Relaxed structures: MgS/Zn0.75Mg0.25Se on GaAs(001)

Each layer is strained to the substrate's lattice, and an alloy is one quasirandom cell.

A superlattice of the two layers (Mg29S24Se24Zn19), relaxed in r2SCAN:
96
Lattice="7.9917 0 0 0 7.9917 0 0 0 34.3273" pbc="T T T"
Mg 3.998 0.003 0.688
Mg 7.989 0.002 0.705
Mg 3.997 3.991 0.679
Mg 7.988 3.992 0.681
S 2.003 0 2.109
S 5.986 0.001 2.113
S 1.999 3.994 2.097
S 5.99 3.993 2.101
Mg 1.997 1.999 3.519
Mg 5.99 2 3.522
Mg 1.997 5.99 3.516
Mg 5.989 5.99 3.519
S 3.992 1.998 4.931
S 7.99 1.998 4.927
S 3.992 5.992 4.929
S 7.99 5.992 4.925
Mg 3.992 3.995 6.341
Mg 7.989 3.995 6.339
Mg 3.992 7.99 6.341
Mg 7.989 7.99 6.339
S 1.995 3.995 7.748
S 5.991 3.995 7.747
S 5.991 7.99 7.75
S 1.994 7.99 7.75
Mg 1.996 1.999 9.16
Mg 5.99 1.999 9.16
Mg 1.996 5.991 9.161
Mg 5.989 5.991 9.161
S 3.993 2 10.571
S 7.988 2.004 10.566
S 3.993 5.989 10.572
S 7.988 5.986 10.567
Mg 3.993 3.994 11.991
Mg 7.989 3.995 11.991
Mg 3.993 7.991 11.979
Mg 7.989 7.99 11.965
S 1.996 3.994 13.405
S 5.99 3.994 13.405
S 1.987 7.991 13.375
S 6 7.99 13.374
Mg 1.986 1.981 14.804
Mg 6.002 1.98 14.802
Mg 1.987 6.008 14.8
Mg 6 6.008 14.799
S 3.995 1.935 16.188
S 7.989 2 16.223
S 3.994 6.047 16.19
S 7.989 5.993 16.222
Zn 0.004 4.002 17.518
Mg 4.002 3.988 17.516
Zn 3.99 7.982 17.528
Zn 7.987 7.99 17.505
Se 1.978 0.007 18.938
Se 6.006 0.003 18.945
Se 1.94 3.991 18.989
Se 6.06 3.994 18.998
Zn 1.957 1.987 20.391
Zn 6.033 1.985 20.395
Zn 1.964 6.009 20.37
Zn 6.031 6.008 20.387
Se 3.993 1.998 21.748
Se 3.988 5.997 21.728
Se 0.004 1.993 21.883
Se 0.015 6.002 21.855
Zn 0.022 4.016 23.311
Mg 3.985 4.008 23.286
Zn 0.021 7.976 23.306
Mg 3.986 7.983 23.284
Se 6.051 7.949 24.75
Se 1.946 0.005 24.809
Se 1.951 3.995 24.827
Se 6.045 4.055 24.765
Mg 6.035 1.996 26.244
Zn 1.965 6.011 26.242
Zn 6.028 6.016 26.235
Zn 1.961 1.986 26.256
Se 3.998 6.041 27.621
Se 3.948 1.944 27.677
Se 0.001 5.994 27.715
Se 0.053 2.004 27.78
Mg 3.989 4.005 29.144
Zn 3.979 7.972 29.134
Zn 0.023 4.017 29.176
Zn 0.014 7.976 29.164
Se 6.046 4 30.625
Se 2.004 7.975 30.593
Se 5.988 7.987 30.565
Se 1.959 4.008 30.653
Zn 1.988 1.979 32.025
Zn 6.004 1.98 32.015
Zn 6.004 6.011 32.024
Zn 1.99 6.009 32.053
Se 3.999 1.992 33.434
Se 4.005 5.997 33.449
Se 7.989 1.982 33.454
Se 7.984 6.007 33.467
